Relaxed surfaces of Cu2SnTeS2 (Imm2)

Miller indices refer to the conventional cell with roughly a = 4.0 Å, b = 11.9 Å, c = 5.7 Å. A slab's termination, or an adsorbate's site, needn't be the most stable one. Unless it was free, the lattice is the bulk crystal's, which may come from another functional.

A (101) slab (10 Cu, 10 S, 5 Sn and 5 Te atoms), relaxed in r2SCAN with the first 10 atoms held:
30
Lattice="6.8874 0 0 -3.3919 5.9943 0 0 0 28.3779" pbc="T T F"
S 5.531 1.922 11.393
S -1.051 5.76 11.393
Cu 5.568 2.171 13.703
Cu -0.852 5.915 13.703
Sn 2.155 3.696 13.99
Te 0.037 0.064 14.515
S 3.521 1.789 14.675
S -0.177 3.945 14.675
Cu 3.72 1.945 16.985
Cu -0.139 4.195 16.985
Sn 3.195 5.479 6.726
Te 1.11 1.904 7.771
Cu 3.66 1.918 7.975
Cu -0.133 4.13 7.975
S 4.579 3.904 8.193
S 1.143 5.908 8.193
Cu 4.41 0.123 10.472
Cu -2.065 3.899 10.472
Sn 0.936 1.606 10.553
Te 2.317 3.973 11.227
Sn 3.371 5.78 17.304
Te 1.246 2.137 17.82
S 4.689 3.809 17.904
S 1.005 5.957 17.904
Cu 4.467 0.086 20.261
Cu -2.125 3.929 20.261
Sn 1.099 1.884 20.649
S 5.573 1.938 21.014
S -1.058 5.805 21.014
Te 2.432 4.17 21.415

A (100) slab (12 Cu, 12 S, 6 Sn and 6 Te atoms), relaxed in r2SCAN:
36
Lattice="5.6473 0 0 0 11.8993 0 0 0 24.3602" pbc="T T F"
Sn 0.217 0 6.562
Te 1.393 5.95 6.878
S 1.622 1.97 7.331
S 1.622 9.929 7.331
Cu 0.471 3.754 7.82
Cu 0.471 8.146 7.82
Te 4.217 0 9.036
Sn 3.159 5.95 8.986
Cu 2.822 2.167 9.212
Cu 2.822 9.732 9.212
S 4.418 3.826 9.263
S 4.418 8.074 9.263
Sn 0.448 0 11.062
S 1.641 2.151 11.204
Cu 5.636 3.738 11.197
Te 1.412 5.95 11.195
Cu 5.636 8.161 11.197
S 1.641 9.748 11.204
Te 4.236 0 13.165
Cu 2.812 2.211 13.164
S 4.464 3.799 13.156
S 4.464 8.101 13.156
Cu 2.812 9.688 13.164
Sn 3.271 5.95 13.298
S 1.595 2.124 15.097
Cu 5.646 3.783 15.148
Cu 5.646 8.117 15.148
S 1.595 9.775 15.097
Te 1.394 5.95 15.324
Sn 0.336 0 15.374
Cu 3.294 2.196 16.54
Cu 3.294 9.703 16.54
S 4.445 3.98 17.029
S 4.445 7.92 17.029
Te 4.216 0 17.482
Sn 3.04 5.95 17.798

A (011) slab (12 Cu, 12 S, 6 Sn and 6 Te atoms), relaxed in r2SCAN with the first 16 atoms held:
36
Lattice="6.8874 0 0 -2.3605 7.7109 0 0 0 29.5857" pbc="T T F"
Cu 5.528 1.692 12.242
Cu 4.348 5.548 12.242
Te 1.143 2.458 12.546
Te -0.037 6.314 12.546
Sn 2.52 0.772 14.281
Sn 1.34 4.627 14.281
S 4.852 1.485 14.429
S 3.672 5.341 14.429
Cu 4.815 3.582 15.428
Cu 3.635 7.438 15.428
S 1.155 0.354 16.264
S -0.025 4.209 16.264
Cu 0.956 2.401 17.344
Cu -0.224 6.256 17.344
Te 3.458 3.167 17.648
Te 2.278 7.022 17.648
Te 5.897 1.844 7.225
Te 4.558 5.569 7.327
Cu 3.783 1.188 8.189
Sn -2.272 7.692 9.028
Sn -0.942 3.983 9.1
S 1.357 4.627 9.285
S 2.343 0.723 9.655
Cu 2.498 2.974 10.345
Cu 1.342 6.641 10.329
S 4.587 3.504 11.094
S 3.369 7.365 11.102
Sn 4.813 1.473 19.395
Sn 3.614 5.323 19.398
S 0.25 2.184 19.575
S -0.942 6.038 19.573
Cu 1.602 0.483 20.192
Cu 0.412 4.351 20.195
S 3.42 1.168 21.359
S 2.298 4.804 21.368
Cu 1.689 6.845 21.425

A (112) slab (10 Cu, 10 S, 5 Sn and 5 Te atoms), relaxed in r2SCAN with the first 10 atoms held:
30
Lattice="6.8874 0 0 -2.2116 8.6637 0 0 0 25.1269" pbc="T T F"
Cu -0.852 7.962 10.984
S 2.341 1.395 11.176
Te 3.533 8.402 11.681
Sn 2.155 6.017 12.09
Cu 5.568 4.497 12.402
S -0.177 6.507 12.629
Cu 2.54 2.414 13.254
S 3.521 4.511 13.446
Te 0.037 2.854 13.951
Sn 5.547 0.469 14.36
Te 1.065 2.031 6.972
Sn 4.374 8.155 6.979
S 4.526 0.324 8.162
Cu 1.015 7.349 8.673
S -1.136 7.046 8.928
Te 2.316 5.218 9.381
Cu 4.881 5.129 9.496
Sn 0.975 2.719 9.577
Cu 4.382 1.343 10.147
S 5.592 3.289 10.429
S 3.186 0.874 14.827
Cu -0.064 7.427 14.774
S 4.647 7.408 15.548
Cu 3.513 5.326 15.651
Cu 3.053 2.235 16.61
Sn -0.111 3.759 16.636
Te 1.234 6.145 16.602
Cu 0.55 0.352 16.832
S 4.413 3.898 17.149
S 1.182 2.1 17.883
